Relaxed structures: P63mc CdBr2(0001) [4H polytype] on P-3m1 Pr2O3(0001)

1 cell of CdBr2(0001) on 1 of Pr2O3(0001), with [2-1-10] along [11-20]; the film is strained by −2.7% and −2.7% in the plane and +3.0% along its normal. The learned potential PET-MAD placed the film on the substrate, for up to three pairs of terminations. DFT then relaxed up to 6 Å on each side of the interface, with the rest of the substrate held and the rest of the film rigid, and the same atoms of each slab alone.

The interface (8 Br, 4 Cd, 9 O and 6 Pr atoms), relaxed in r2SCAN+rVV10:
27
Lattice="3.8818 0 0 -1.9409 3.3617 0 0 0 56" pbc="T T F"
O -0.001 2.239 7.055
Pr 1.939 1.116 7.712
O 0.003 0.006 9.265
Pr -0.002 2.24 10.779
O 1.943 1.121 11.462
O 0 2.241 13.254
Pr 1.941 1.121 13.903
O 0 0 15.39
Pr 0 2.241 16.877
O 1.941 1.121 17.526
O 0 2.241 19.293
Pr 1.941 1.12 19.942
O -1.941 3.361 21.432
Pr 0 2.24 22.941
O 1.941 1.119 23.588
Br 0.005 2.227 26.376
Cd 1.946 1.106 27.974
Br 1.946 3.346 29.594
Br 1.941 1.113 32.788
Cd 0 2.233 34.412
Br 1.941 3.354 36.039
Br 1.936 1.113 39.289
Cd 1.936 3.354 40.908
Br -0.005 2.233 42.536
Br 1.94 1.111 45.69
Cd -0.003 2.227 47.306
Br 1.938 3.349 48.921

The strained slab of P63mc CdBr2(0001) [4H polytype] alone (8 Br and 4 Cd atoms), relaxed in r2SCAN+rVV10:
12
Lattice="3.8818 0 0 -1.9409 3.3617 0 0 0 35.84" pbc="T T F"
Br 1.923 1.1 6.654
Cd 1.924 3.342 8.273
Br -0.017 2.222 9.884
Br 1.937 1.11 13.053
Cd -0.004 2.23 14.678
Br 1.937 3.351 16.305
Br 1.932 1.11 19.554
Cd 1.932 3.351 21.174
Br -0.009 2.231 22.801
Br 1.936 1.108 25.955
Cd -0.007 2.225 27.572
Br 1.934 3.346 29.186
